Relaxed structures from a DFT study of an adatom of Ni on free-standing monolayer PdSe2 (pentagonal)

They can include metastable forms and reference structures, such as a clean host or a free molecule. Learned potentials proposed many of the starting structures, and made any amorphous part.

A slab (NiPd24Se48, charge +2, net moment 2 μB), relaxed in r2SCAN+rVV10:
73
Lattice="16.9274 11.692 0 -16.9274 11.692 0 0 0 18" pbc="T T F"
Se 14.031 10.162 7.855
Se -1.224 1.491 8.085
Se -1.202 18.793 8.08
Se -2.824 4.373 8.247
Se 10.016 13.116 8.24
Se -14.076 10.224 8.344
Se 2.831 15.996 8.3
Se 8.445 16.037 8.32
Se 4.461 18.939 8.318
Se -6.873 7.276 8.38
Se -1.216 7.27 8.383
Se 2.821 10.142 8.449
Se 8.442 10.134 8.438
Se -2.845 10.173 8.422
Se -1.233 13.057 8.376
Se 4.436 13.058 8.36
Se -2.889 15.962 8.364
Se 2.826 4.321 8.512
Se 4.427 7.232 8.52
Se 10.064 7.243 8.489
Se -8.483 10.195 8.478
Se -12.527 13.1 8.576
Se -6.88 13.108 8.57
Se -8.487 15.999 8.568
Pd -0.59 21.081 8.631
Pd 13.459 12.435 8.794
Pd -0.629 3.644 9.048
Pd 10.67 15.332 9.026
Pd 2.215 18.237 8.99
Pd -9.083 6.558 9.134
Pd -3.443 6.562 9.107
Pd 10.689 9.513 9.143
Pd 2.213 12.389 9.139
Pd 7.85 12.398 9.115
Pd -0.632 15.306 9.067
Pd 5.034 15.309 9.083
Pd -3.388 18.235 9.065
Pd 2.191 6.547 9.239
Pd -11.908 9.465 9.171
Pd -6.263 9.48 9.212
Pd -0.62 9.484 9.18
Pd 5.037 9.474 9.237
Pd -14.758 12.402 9.227
Pd -3.44 12.396 9.21
Pd 5.017 3.628 9.339
Pd 7.858 6.551 9.295
Pd -9.1 12.403 9.304
Pd -6.249 15.335 9.299
Se 16.74 11.635 9.597
Se -4.023 2.929 9.718
Se 11.288 11.781 9.746
Se -0.011 17.558 9.727
Se -3.938 20.548 9.657
Se 1.532 20.456 9.683
Se 1.592 14.636 9.816
Se 7.253 14.637 9.848
Se -5.659 5.848 9.856
Se -0.057 5.853 9.914
Se -9.7 8.763 9.947
Se -4.038 8.769 9.938
Se -0.006 11.718 9.925
Se 5.642 11.727 9.931
Se 5.62 17.538 9.86
Se 1.535 2.941 9.968
Se 1.585 8.785 9.973
Se 7.254 8.797 10.02
Se -11.314 11.663 10.046
Se -5.636 11.688 10.024
Se -4.013 14.632 9.993
Se -5.575 17.583 9.974
Se 5.638 5.869 10.062
Ni 14.667 10.515 10.145
Se -9.69 14.624 10.105

A slab (NiPd24Se48, charge +2), relaxed in r2SCAN+rVV10:
73
Lattice="16.9274 11.692 0 -16.9274 11.692 0 0 0 18" pbc="T T F"
Se 14.05 10.169 7.86
Se -1.241 1.489 8.027
Se -1.204 18.759 8.08
Se -2.823 4.384 8.179
Se 10.025 13.111 8.237
Se 2.836 15.977 8.22
Se 4.478 18.941 8.232
Se -6.872 7.29 8.325
Se -1.21 7.276 8.333
Se -14.065 10.231 8.277
Se 4.436 13.051 8.324
Se 8.441 16.039 8.273
Se 2.823 10.122 8.429
Se -2.845 10.181 8.401
Se -1.241 13.057 8.365
Se -2.894 15.963 8.403
Se 2.813 4.298 8.533
Se 10.073 7.245 8.538
Se 8.446 10.13 8.456
Se -8.48 10.214 8.458
Se 4.424 7.223 8.555
Se -12.54 13.109 8.597
Se -6.871 13.118 8.594
Se -8.482 16.005 8.621
Pd -0.574 21.045 8.554
Pd 13.459 12.446 8.763
Pd 2.246 18.224 8.931
Pd -0.64 3.639 8.997
Pd -3.443 6.57 9.039
Pd 5.037 15.304 9.025
Pd 10.668 15.342 8.98
Pd -9.081 6.56 9.077
Pd -11.902 9.461 9.109
Pd 2.212 12.38 9.096
Pd 7.857 12.397 9.112
Pd -0.623 15.299 9.057
Pd -3.379 18.238 9.101
Pd 2.181 6.534 9.239
Pd -6.262 9.486 9.184
Pd -0.621 9.485 9.152
Pd 5.036 9.47 9.243
Pd 10.696 9.52 9.177
Pd -14.779 12.383 9.215
Pd -3.439 12.392 9.215
Pd 7.86 6.554 9.34
Pd -9.098 12.407 9.317
Pd 5.006 3.621 9.378
Pd -6.246 15.339 9.354
Se 16.679 11.589 9.527
Se 1.555 20.445 9.601
Se -4.018 2.957 9.666
Se 11.309 11.795 9.749
Se 0.032 17.543 9.699
Se -3.923 20.563 9.673
Se -5.657 5.858 9.795
Se 1.616 14.633 9.776
Se 7.253 14.647 9.808
Se 5.617 17.541 9.788
Se -0.079 5.847 9.877
Se -9.699 8.759 9.905
Se -4.038 8.761 9.899
Se -0.001 11.717 9.901
Se 5.637 11.73 9.902
Se 1.494 2.914 9.968
Se 1.576 8.779 9.957
Se 7.253 8.808 10.046
Se -11.315 11.643 10.017
Se -5.632 11.679 10.041
Se -4.009 14.617 10.02
Se -5.563 17.596 10.026
Se 5.636 5.861 10.083
Ni 14.658 10.475 10.056
Se -9.697 14.619 10.14

A slab (NiPd24Se48, charge +2, net moment 2 μB), relaxed in r2SCAN+rVV10:
73
Lattice="16.9274 11.692 0 -16.9274 11.692 0 0 0 18" pbc="T T F"
Se -1.589 1.642 7.247
Se -2.96 4.439 7.827
Se -1.25 7.296 7.994
Se -6.91 7.278 8.144
Se -2.851 10.226 8.132
Se 2.757 4.261 8.186
Se 4.39 7.215 8.213
Se 2.81 10.146 8.216
Se -8.521 10.178 8.241
Se -6.897 13.122 8.24
Se -1.204 13.119 8.237
Se 10.079 13.086 8.183
Se -8.485 16.02 8.225
Se 8.409 16.012 8.202
Se 10.079 7.278 8.282
Se 8.482 10.151 8.255
Se -12.617 13.02 8.328
Se 4.423 13.079 8.283
Se -2.789 16.066 8.32
Se 14.329 10.195 8.42
Se 2.803 15.985 8.365
Se 4.408 18.91 8.426
Pd -0.754 3.616 8.504
Se -1.108 18.993 8.527
Se -14.173 10.065 8.574
Pd -3.461 6.609 8.772
Pd 13.582 12.462 8.802
Pd 2.14 6.501 8.894
Pd -6.276 9.497 8.919
Pd -0.637 9.478 8.868
Pd 10.662 15.341 8.856
Ni -0.61 0.717 8.993
Pd 4.961 3.583 8.992
Pd -9.082 6.548 9.005
Pd 7.843 6.548 8.992
Pd 5.022 9.444 8.981
Pd 10.727 9.512 9.007
Pd -9.117 12.409 8.997
Pd -3.44 12.43 8.955
Pd 2.202 12.36 9.019
Pd 7.879 12.379 8.999
Pd -6.263 15.344 8.998
Pd -0.604 15.31 9.11
Pd 5.038 15.292 9.078
Pd -3.381 18.287 9.097
Pd -11.897 9.448 9.164
Pd -14.817 12.326 9.219
Pd 2.22 18.18 9.237
Se -3.989 3.032 9.451
Se -0.132 5.797 9.473
Pd -0.492 21.172 9.5
Se 1.353 2.901 9.585
Se -5.646 5.882 9.592
Se -4.04 8.81 9.63
Se 5.608 5.821 9.704
Se 1.549 8.727 9.658
Se -5.659 11.713 9.7
Se -0.036 11.672 9.732
Se 5.655 11.665 9.743
Se 11.378 11.764 9.684
Se -9.719 14.639 9.737
Se -9.643 8.776 9.808
Se 7.243 8.768 9.759
Se -11.311 11.705 9.83
Se -4.049 14.643 9.758
Se 1.608 14.56 9.848
Se 7.28 14.608 9.761
Se -5.632 17.571 9.77
Se -4 20.523 9.817
Se 5.672 17.508 9.865
Se 0.005 17.487 10.001
Se 1.712 20.348 10.187
Se -16.595 11.462 10.753

A slab (NiPd24Se48, net moment 2 μB), relaxed in r2SCAN+rVV10:
73
Lattice="16.9274 11.692 0 -16.9274 11.692 0 0 0 18" pbc="T T F"
Se -1.564 1.617 7.22
Se -2.934 4.436 7.814
Se -1.244 7.294 8.009
Se -6.92 7.275 8.138
Se -2.845 10.218 8.141
Se 2.755 4.255 8.205
Se 4.384 7.222 8.238
Se -8.52 10.179 8.233
Se -6.897 13.118 8.232
Se 10.066 13.081 8.188
Se -8.482 16.021 8.237
Se 8.405 16.011 8.213
Se 10.075 7.274 8.283
Se 2.811 10.151 8.252
Se 8.482 10.157 8.27
Se -12.621 13.026 8.317
Se -1.206 13.12 8.262
Se 4.418 13.08 8.315
Se -2.782 16.064 8.321
Se 14.335 10.2 8.376
Se 2.811 15.99 8.387
Se 4.401 18.91 8.433
Pd -0.743 3.604 8.513
Se -1.116 19.004 8.521
Se -14.176 10.074 8.59
Pd 13.551 12.458 8.74
Pd -3.459 6.603 8.761
Pd 10.661 15.342 8.846
Pd 2.142 6.499 8.914
Pd -6.279 9.494 8.918
Pd -0.639 9.474 8.896
Ni -0.617 0.709 9
Pd 4.96 3.586 9.004
Pd -9.084 6.548 9.011
Pd 7.843 6.548 9.004
Pd 5.022 9.447 9.013
Pd 10.727 9.51 9.002
Pd -9.112 12.407 9
Pd -3.441 12.425 8.961
Pd 7.871 12.381 9.015
Pd -6.262 15.341 9
Pd 2.2 12.363 9.058
Pd -0.602 15.314 9.119
Pd 5.039 15.294 9.103
Pd -3.382 18.289 9.093
Pd -11.902 9.447 9.169
Pd -14.79 12.33 9.264
Pd 2.219 18.186 9.252
Se -3.99 3.021 9.418
Se -0.125 5.783 9.484
Pd -0.499 21.185 9.488
Se 1.35 2.896 9.625
Se -5.64 5.877 9.584
Se -4.05 8.797 9.632
Se 5.611 5.822 9.725
Se 1.542 8.722 9.691
Se -5.658 11.709 9.704
Se 11.383 11.762 9.689
Se -9.723 14.633 9.741
Se -9.646 8.778 9.808
Se 7.242 8.767 9.773
Se -11.308 11.709 9.824
Se -0.035 11.668 9.756
Se 5.657 11.669 9.786
Se -4.052 14.639 9.764
Se 7.28 14.609 9.787
Se -5.624 17.568 9.77
Se -3.995 20.534 9.798
Se 1.603 14.571 9.877
Se 5.678 17.513 9.882
Se 0.002 17.496 10.001
Se 1.691 20.355 10.193
Se -16.607 11.481 10.78

A slab (NiPd24Se48), relaxed in r2SCAN+rVV10:
73
Lattice="16.9274 11.692 0 -16.9274 11.692 0 0 0 18" pbc="T T F"
Se -1.703 1.591 7.547
Se -3.121 4.49 8.086
Se -1.359 7.366 8.174
Se 2.944 4.293 8.277
Pd -0.852 3.746 8.446
Se 4.48 7.251 8.421
Se 14.164 10.141 8.41
Se 2.851 10.198 8.428
Ni 0.205 1.392 8.502
Se -2.921 10.229 8.527
Se -1.191 18.87 8.546
Se 10.059 7.249 8.599
Se 8.456 10.18 8.589
Se -1.252 13.094 8.551
Se 4.445 13.112 8.636
Se 10.025 13.11 8.602
Se -2.845 15.995 8.606
Se -6.928 7.28 8.73
Se -8.477 15.996 8.678
Se 2.848 16.004 8.711
Se 8.394 16.034 8.744
Se -12.426 13.019 8.754
Se -6.887 13.09 8.758
Pd 2.199 6.529 8.933
Se -14.025 10.077 8.912
Se -8.507 10.169 8.871
Se 4.47 18.916 8.915
Pd 13.446 12.435 8.965
Pd -3.495 6.626 9.141
Pd -0.659 9.493 9.092
Pd 5.027 9.468 9.267
Pd 10.693 9.494 9.297
Pd 2.206 12.378 9.294
Pd 10.65 15.344 9.334
Pd -3.424 18.244 9.307
Pd -0.582 21.097 9.31
Pd 5.032 3.619 9.364
Pd 7.842 6.556 9.357
Pd -3.45 12.426 9.389
Pd 7.842 12.386 9.408
Pd -6.257 15.335 9.446
Pd -0.623 15.292 9.353
Se -0.08 5.825 9.462
Pd -6.258 9.492 9.501
Pd -14.634 12.319 9.52
Pd 5.038 15.296 9.523
Pd 2.212 18.197 9.521
Se 1.366 2.995 9.579
Pd -9.084 6.545 9.608
Pd -9.076 12.414 9.598
Se -3.981 2.987 9.748
Pd -11.848 9.437 9.718
Se 1.549 8.708 9.767
Se 5.589 5.886 10.039
Se -0.016 11.653 9.996
Se 11.352 11.723 10.03
Se -3.99 20.514 9.983
Se -5.607 5.862 10.114
Se -3.995 8.801 10.109
Se 7.228 8.784 10.086
Se 5.615 11.666 10.128
Se 1.575 14.57 10.133
Se -0.048 17.507 10.142
Se -5.63 17.587 10.125
Se -0.019 23.292 10.075
Se -5.625 11.718 10.247
Se -4.028 14.653 10.184
Se 7.254 14.583 10.26
Se -9.7 14.68 10.255
Se 1.539 20.384 10.296
Se -11.272 11.716 10.399
Se 5.651 17.486 10.407
Se -9.623 8.762 10.453

A slab (NiPd24Se48, charge +1, net moment 1 μB), relaxed in r2SCAN+rVV10:
73
Lattice="16.9274 11.692 0 -16.9274 11.692 0 0 0 18" pbc="T T F"
Se -1.578 1.648 7.246
Se -2.949 4.439 7.837
Se -1.247 7.301 8.041
Se 2.755 4.272 8.218
Se -6.915 7.269 8.152
Se -8.516 10.181 8.25
Se -2.841 10.217 8.155
Se -6.898 13.116 8.237
Se 10.068 13.08 8.2
Se -8.483 16.026 8.235
Se 8.406 16.012 8.239
Se 4.383 7.223 8.272
Se 10.072 7.276 8.281
Se 2.811 10.148 8.288
Se 8.475 10.153 8.296
Se -12.622 13.028 8.325
Se -1.202 13.114 8.279
Se 4.419 13.078 8.345
Se -2.783 16.053 8.311
Se 14.331 10.197 8.39
Se 2.807 15.979 8.401
Se 4.408 18.907 8.435
Pd -0.75 3.614 8.533
Se -1.105 18.992 8.508
Se -14.176 10.069 8.566
Pd -3.462 6.606 8.79
Pd 13.572 12.46 8.773
Pd -6.276 9.493 8.924
Pd -0.636 9.477 8.921
Pd 10.662 15.338 8.867
Ni -0.617 0.709 8.998
Pd 4.96 3.587 9.011
Pd -9.084 6.549 9.025
Pd 2.138 6.504 8.952
Pd 7.844 6.548 9.017
Pd 10.727 9.51 9.012
Pd -9.117 12.41 9
Pd -3.441 12.425 8.973
Pd 7.876 12.378 9.042
Pd -6.262 15.342 8.994
Pd 5.022 9.447 9.051
Pd 2.2 12.363 9.087
Pd -0.605 15.311 9.13
Pd 5.037 15.294 9.13
Pd -3.378 18.284 9.075
Pd -11.903 9.45 9.167
Pd -14.811 12.328 9.235
Pd 2.221 18.183 9.249
Se -3.989 3.026 9.452
Se -0.135 5.791 9.513
Pd -0.492 21.176 9.475
Se 1.354 2.898 9.614
Se -5.646 5.878 9.607
Se 5.615 5.819 9.749
Se 1.543 8.729 9.734
Se -4.047 8.805 9.652
Se -5.661 11.71 9.712
Se 11.387 11.76 9.692
Se -9.718 14.637 9.738
Se -9.649 8.779 9.808
Se 7.245 8.761 9.801
Se -11.314 11.711 9.829
Se -0.038 11.671 9.782
Se 5.661 11.671 9.814
Se -4.052 14.642 9.765
Se 7.278 14.607 9.799
Se -5.622 17.569 9.763
Se -3.992 20.52 9.796
Se 1.599 14.572 9.902
Se 5.674 17.52 9.898
Se 0.004 17.494 9.995
Se 1.704 20.356 10.184
Se 0.331 23.147 10.754

A slab (NiPd24Se48, charge +1, net moment 1 μB), relaxed in r2SCAN+rVV10:
73
Lattice="16.9274 11.692 0 -16.9274 11.692 0 0 0 18" pbc="T T F"
Se 14.025 10.149 7.891
Se -1.224 1.472 8.049
Se -1.229 18.801 8.073
Se -2.823 4.372 8.181
Se 10.022 13.104 8.236
Se 2.832 15.985 8.234
Se -6.881 7.278 8.313
Se -1.21 7.267 8.321
Se -14.071 10.219 8.296
Se -1.238 13.062 8.332
Se 4.433 13.059 8.323
Se -2.884 15.974 8.344
Se 8.434 16.03 8.277
Se 4.462 18.94 8.259
Se 2.825 10.139 8.398
Se 8.455 10.135 8.426
Se -8.484 10.197 8.417
Se -2.841 10.173 8.362
Se 2.819 4.309 8.477
Se 4.425 7.227 8.484
Se 10.07 7.238 8.496
Se -12.537 13.097 8.533
Se -6.88 13.111 8.509
Se -8.481 16.007 8.542
Pd -0.59 21.077 8.609
Pd 13.465 12.436 8.76
Pd 2.225 18.227 8.941
Pd -0.636 3.636 8.996
Pd -3.441 6.563 9.031
Pd -0.627 15.304 9.027
Pd 5.031 15.308 9.043
Pd 10.662 15.335 8.981
Pd -9.086 6.556 9.077
Pd -11.903 9.463 9.115
Pd -6.264 9.481 9.144
Pd -0.62 9.481 9.122
Pd 2.21 12.386 9.089
Pd 7.85 12.395 9.099
Pd -3.394 18.231 9.083
Pd 2.188 6.541 9.196
Pd 5.035 9.47 9.199
Pd 10.693 9.506 9.154
Pd -14.768 12.391 9.182
Pd -3.441 12.392 9.156
Pd 5.012 3.622 9.299
Pd 7.856 6.55 9.279
Pd -9.098 12.401 9.251
Pd -6.249 15.33 9.271
Se 16.731 11.616 9.576
Se 1.541 20.445 9.633
Se -4.027 2.944 9.663
Se 11.317 11.772 9.734
Se 0.002 17.553 9.689
Se -5.656 5.852 9.782
Se 1.598 14.636 9.774
Se 7.247 14.637 9.817
Se 5.618 17.541 9.808
Se -3.957 20.527 9.76
Se 1.516 2.924 9.926
Se -0.061 5.846 9.857
Se -9.695 8.762 9.894
Se -4.042 8.764 9.867
Se 1.58 8.781 9.92
Se -0.006 11.714 9.87
Se 5.636 11.723 9.894
Se 5.632 5.861 10.027
Se 7.248 8.796 9.994
Se -11.309 11.657 9.99
Se -5.638 11.685 9.967
Se -4.013 14.62 9.953
Se -5.58 17.568 9.986
Ni 14.616 10.494 10.109
Se -9.697 14.617 10.058

A slab (NiPd24Se48, charge +1, net moment 1 μB), relaxed in HSE06:
73
Lattice="17.0428 11.6918 0 -17.0428 11.6918 0 0 0 17" pbc="T T F"
Se -1.758 1.692 7.119
Ni 0.384 1.328 7.499
Se 2.95 4.335 7.806
Se -3.073 4.457 7.821
Se -1.353 7.328 7.919
Se 14.182 10.118 7.857
Se 4.463 7.253 8.022
Se -1.227 18.873 8.037
Se 10.11 7.244 8.122
Se 2.852 10.183 8.081
Se 8.508 10.172 8.138
Se 10.078 13.111 8.148
Se -2.856 15.978 8.141
Pd -0.803 3.688 8.177
Se -14.103 10.081 8.228
Se -2.898 10.198 8.179
Se -12.471 13.008 8.168
Se -1.26 13.078 8.169
Se 4.448 13.095 8.215
Se -8.52 15.995 8.168
Se -6.965 7.264 8.3
Se -6.929 13.076 8.276
Se 2.862 15.992 8.253
Se 8.473 16.023 8.298
Se 4.497 18.893 8.341
Se -8.535 10.158 8.37
Pd 13.532 12.411 8.495
Pd 2.199 6.527 8.586
Pd -0.623 21.141 8.656
Pd 5.069 3.612 8.814
Pd -3.51 6.606 8.821
Pd -0.645 9.478 8.782
Pd 5.056 9.466 8.844
Pd 10.752 9.487 8.81
Pd -14.711 12.33 8.839
Pd -3.454 18.24 8.799
Pd 7.892 6.548 8.86
Pd 2.213 12.383 8.899
Pd 7.892 12.383 8.941
Pd -6.302 15.329 8.939
Pd -0.63 15.305 8.895
Pd 10.722 15.333 8.905
Pd -6.301 9.485 9.049
Pd -3.472 12.417 8.962
Pd 5.063 15.298 9.039
Pd 2.224 18.222 8.954
Se 1.476 2.951 9.05
Pd -9.152 6.545 9.105
Pd -11.941 9.435 9.094
Pd -9.136 12.406 9.06
Se -0.066 5.802 9.185
Se 17.008 11.688 9.283
Se -4.047 2.937 9.371
Se 1.577 8.715 9.439
Se 5.646 5.861 9.537
Se 11.428 11.716 9.516
Se -4.036 20.508 9.453
Se 7.274 8.775 9.601
Se -0.008 11.672 9.611
Se -0.028 17.549 9.601
Se -5.664 17.582 9.598
Se 1.529 20.454 9.6
Se -5.669 5.858 9.69
Se -4.054 8.801 9.706
Se 5.668 11.671 9.663
Se 1.574 14.6 9.675
Se -9.778 14.676 9.686
Se -4.076 14.66 9.686
Se -11.348 11.702 9.797
Se -5.672 11.725 9.763
Se 7.282 14.589 9.765
Se -9.736 8.774 9.881
Se 5.679 17.51 9.853

A slab (NiPd24Se48, charge +1, net moment 1 μB), relaxed in HSE06:
73
Lattice="17.0428 11.6918 0 -17.0428 11.6918 0 0 0 17" pbc="T T F"
Se -1.613 1.666 6.751
Se -2.944 4.439 7.326
Se -1.261 7.299 7.546
Se -6.973 7.268 7.642
Se -2.85 10.215 7.65
Se 2.784 4.264 7.726
Se -6.951 13.113 7.738
Se 10.118 13.067 7.684
Se -8.529 16.021 7.737
Se 8.462 16.008 7.722
Se 4.407 7.214 7.753
Se 10.131 7.271 7.783
Se 2.839 10.148 7.757
Se 8.539 10.145 7.78
Se -8.563 10.178 7.761
Se -12.701 13.019 7.833
Se -1.226 13.111 7.767
Se 4.44 13.079 7.816
Se -2.804 16.049 7.815
Se 14.415 10.183 7.895
Se 2.835 15.985 7.881
Pd -0.75 3.638 8.016
Se 4.431 18.918 7.954
Se -1.135 18.987 8.007
Se -14.247 10.08 8.128
Pd 13.615 12.458 8.204
Pd -3.486 6.606 8.259
Pd 10.723 15.335 8.314
Pd 2.159 6.507 8.422
Pd -6.316 9.491 8.398
Pd -0.637 9.482 8.39
Pd -3.465 12.424 8.45
Ni -0.631 0.689 8.497
Pd 5.004 3.585 8.487
Pd -9.146 6.546 8.497
Pd 7.897 6.548 8.49
Pd 5.054 9.446 8.502
Pd 10.79 9.508 8.496
Pd -9.171 12.412 8.49
Pd 2.215 12.367 8.536
Pd 7.919 12.375 8.497
Pd -6.303 15.341 8.479
Pd -0.613 15.309 8.594
Pd 5.066 15.296 8.59
Pd -3.409 18.282 8.563
Pd -11.973 9.452 8.684
Pd 2.237 18.184 8.731
Pd -14.865 12.331 8.792
Se -4.046 3.017 8.87
Se -0.117 5.806 8.981
Se -5.678 5.869 9.036
Pd -0.5 21.154 8.976
Se 1.379 2.914 9.094
Se -4.082 8.808 9.103
Se 5.663 5.824 9.199
Se 1.555 8.74 9.167
Se 7.281 8.766 9.243
Se -5.691 11.709 9.166
Se -0.023 11.679 9.219
Se 5.698 11.674 9.248
Se 11.45 11.764 9.154
Se -9.786 14.642 9.202
Se -4.088 14.644 9.229
Se 7.31 14.604 9.234
Se -5.658 17.572 9.229
Se -9.713 8.775 9.274
Se -11.37 11.723 9.311
Se 1.601 14.577 9.332
Se -4.034 20.525 9.267
Se 0.012 17.492 9.437
Se 5.723 17.519 9.353
Se 1.69 20.348 9.667
Se 0.365 23.123 10.249

A slab (NiPd24Se48, net moment 2 μB), relaxed in HSE06:
73
Lattice="17.0428 11.6918 0 -17.0428 11.6918 0 0 0 17" pbc="T T F"
Se -1.597 1.642 6.731
Se -2.93 4.441 7.32
Se -1.261 7.291 7.542
Se -6.978 7.281 7.646
Se 2.787 4.246 7.724
Se 4.407 7.214 7.739
Se 2.837 10.145 7.74
Se -2.856 10.212 7.67
Se 10.115 13.074 7.664
Se 8.463 16.014 7.694
Se 10.132 7.266 7.79
Se 8.544 10.149 7.755
Se -8.566 10.178 7.764
Se -6.951 13.114 7.761
Se -1.232 13.112 7.767
Se 4.435 13.077 7.793
Se -8.532 16.013 7.761
Se -2.805 16.058 7.836
Se 14.417 10.183 7.874
Se -12.7 13.02 7.853
Se 2.839 15.992 7.87
Pd -0.744 3.625 8.01
Se 4.426 18.916 7.954
Se -1.146 18.997 8.015
Se -14.247 10.081 8.142
Pd 13.606 12.456 8.177
Pd -3.486 6.603 8.257
Pd 10.722 15.342 8.297
Pd 2.162 6.499 8.402
Pd -6.321 9.495 8.421
Pd -0.641 9.476 8.393
Ni -0.63 0.708 8.508
Pd 5.002 3.586 8.507
Pd -9.147 6.548 8.493
Pd 7.896 6.548 8.493
Pd 5.054 9.447 8.48
Pd 10.79 9.509 8.48
Pd -9.168 12.409 8.515
Pd -3.466 12.424 8.463
Pd 2.215 12.364 8.52
Pd 7.916 12.379 8.47
Pd -6.306 15.341 8.504
Pd -0.611 15.311 8.591
Pd 5.069 15.293 8.564
Pd -3.413 18.289 8.584
Pd -11.975 9.446 8.69
Pd 2.234 18.185 8.73
Se -4.049 3.014 8.845
Pd -14.859 12.331 8.815
Se -0.105 5.792 8.974
Se -5.677 5.872 9.033
Pd -0.507 21.163 8.984
Se 1.376 2.912 9.119
Se 1.553 8.73 9.149
Se -4.09 8.796 9.115
Se 11.447 11.767 9.136
Se 5.659 5.83 9.195
Se 7.28 8.775 9.224
Se -5.686 11.711 9.191
Se -0.02 11.677 9.216
Se 5.699 11.673 9.223
Se -9.795 14.639 9.231
Se -4.089 14.643 9.244
Se 7.314 14.609 9.221
Se -5.659 17.573 9.246
Se -9.715 8.774 9.292
Se -11.366 11.713 9.323
Se 1.604 14.576 9.313
Se 5.726 17.507 9.34
Se -4.039 20.54 9.265
Se 0.009 17.497 9.444
Se 1.68 20.345 9.669
Se -16.692 11.45 10.269

A slab (NiPd24Se48), relaxed in HSE06:
73
Lattice="17.0428 11.6918 0 -17.0428 11.6918 0 0 0 17" pbc="T T F"
Se -1.761 1.64 7.07
Se -3.111 4.48 7.688
Ni 0.225 1.362 7.825
Se 2.961 4.311 7.8
Se -1.361 7.351 7.82
Se 14.251 10.145 7.915
Pd -0.845 3.743 8.035
Se 4.483 7.25 7.992
Se 2.861 10.187 8.044
Se 10.115 7.244 8.131
Se -2.914 10.212 8.141
Se 8.515 10.176 8.142
Se -1.22 18.86 8.066
Se -12.497 13.015 8.207
Se -1.265 13.08 8.154
Se 4.453 13.097 8.219
Se 10.078 13.101 8.154
Se -8.52 15.991 8.198
Se -2.851 15.982 8.164
Se -6.982 7.273 8.292
Se -6.934 13.081 8.297
Se 2.867 15.988 8.271
Se 8.456 16.027 8.297
Se -14.11 10.068 8.353
Se -8.547 10.159 8.401
Se 4.486 18.903 8.419
Pd 2.208 6.527 8.517
Pd 13.526 12.433 8.483
Pd -3.518 6.617 8.727
Pd -0.656 9.486 8.712
Pd 5.07 3.614 8.837
Pd 5.057 9.464 8.825
Pd 10.76 9.49 8.813
Pd -3.452 18.24 8.818
Pd -0.593 21.102 8.76
Pd 7.895 6.549 8.867
Pd -14.721 12.317 8.921
Pd 2.215 12.377 8.881
Pd 7.891 12.382 8.946
Pd -0.628 15.293 8.906
Pd 10.714 15.337 8.868
Se 1.411 2.962 9.013
Pd -6.303 9.487 9.045
Pd -3.474 12.419 8.954
Pd -6.3 15.332 8.963
Pd 2.224 18.202 9.015
Se -0.064 5.813 9.063
Pd -9.153 6.545 9.128
Pd -9.137 12.408 9.091
Pd 5.066 15.292 9.059
Pd -11.936 9.436 9.178
Se -4.038 2.976 9.281
Se 1.56 8.706 9.36
Se 0.014 23.313 9.444
Se 5.643 5.871 9.533
Se 11.432 11.717 9.531
Se -4.027 20.517 9.458
Se -5.652 5.854 9.636
Se 7.271 8.775 9.593
Se -0.008 11.661 9.576
Se -0.038 17.527 9.633
Se -5.664 17.588 9.615
Se -4.048 8.796 9.666
Se 5.666 11.663 9.662
Se 1.576 14.583 9.676
Se -9.781 14.674 9.717
Se -4.073 14.657 9.701
Se 1.542 20.41 9.715
Se -11.35 11.718 9.832
Se -5.666 11.721 9.765
Se 7.288 14.586 9.773
Se -9.718 8.77 9.93
Se 5.687 17.497 9.893

A slab (NiPd24Se48, charge +2), relaxed in HSE06:
73
Lattice="17.0428 11.6918 0 -17.0428 11.6918 0 0 0 17" pbc="T T F"
Se -1.746 1.649 7.044
Ni 0.264 1.375 7.724
Se -3.1 4.496 7.724
Se 2.943 4.28 7.825
Se -1.361 7.353 7.834
Se 14.245 10.156 7.88
Se 4.468 7.237 8.017
Se 2.86 10.178 8.022
Se -1.208 18.837 8.034
Pd -0.836 3.75 8.075
Se 10.123 7.254 8.133
Se 8.503 10.168 8.105
Se 10.075 13.126 8.124
Se -2.912 10.22 8.198
Se -12.473 12.995 8.247
Se -1.264 13.07 8.16
Se 4.457 13.094 8.179
Se -8.52 15.99 8.199
Se -2.864 15.984 8.186
Se 2.871 15.982 8.237
Se -6.97 7.29 8.325
Se -14.085 10.065 8.277
Se -6.918 13.088 8.335
Se 8.461 16.036 8.277
Se -8.546 10.158 8.433
Se 4.5 18.903 8.384
Pd 2.195 6.515 8.516
Pd 13.536 12.444 8.458
Pd -0.646 9.486 8.729
Pd -0.58 21.103 8.654
Pd -3.515 6.623 8.76
Pd 5.06 9.46 8.803
Pd 10.755 9.501 8.791
Pd -3.442 18.247 8.819
Pd 5.069 3.6 8.852
Pd 7.896 6.553 8.868
Pd -14.717 12.298 8.892
Pd 2.218 12.374 8.852
Pd 7.891 12.383 8.906
Pd -0.627 15.292 8.897
Pd 10.719 15.343 8.863
Se 1.409 2.924 9.019
Pd -3.469 12.423 8.997
Pd -6.299 15.341 8.989
Pd 5.072 15.29 9.018
Pd 2.231 18.205 8.96
Se -0.082 5.827 9.105
Pd -9.151 6.546 9.129
Pd -6.301 9.496 9.096
Pd -9.127 12.411 9.125
Pd -11.931 9.43 9.164
Se -4.03 2.975 9.282
Se -0.015 23.327 9.341
Se 1.584 8.701 9.356
Se -4.021 20.532 9.411
Se 5.641 5.856 9.522
Se 11.424 11.738 9.477
Se 7.279 8.788 9.591
Se 0 11.667 9.59
Se 5.661 11.661 9.616
Se 1.589 14.579 9.644
Se -0.022 17.527 9.608
Se -5.659 17.608 9.617
Se 1.556 20.424 9.636
Se -5.655 5.855 9.654
Se -4.046 8.796 9.697
Se 7.293 14.589 9.746
Se -9.77 14.688 9.737
Se -4.07 14.663 9.721
Se -5.666 11.734 9.816
Se -11.333 11.693 9.85
Se 5.678 17.49 9.859
Se -9.722 8.764 9.956
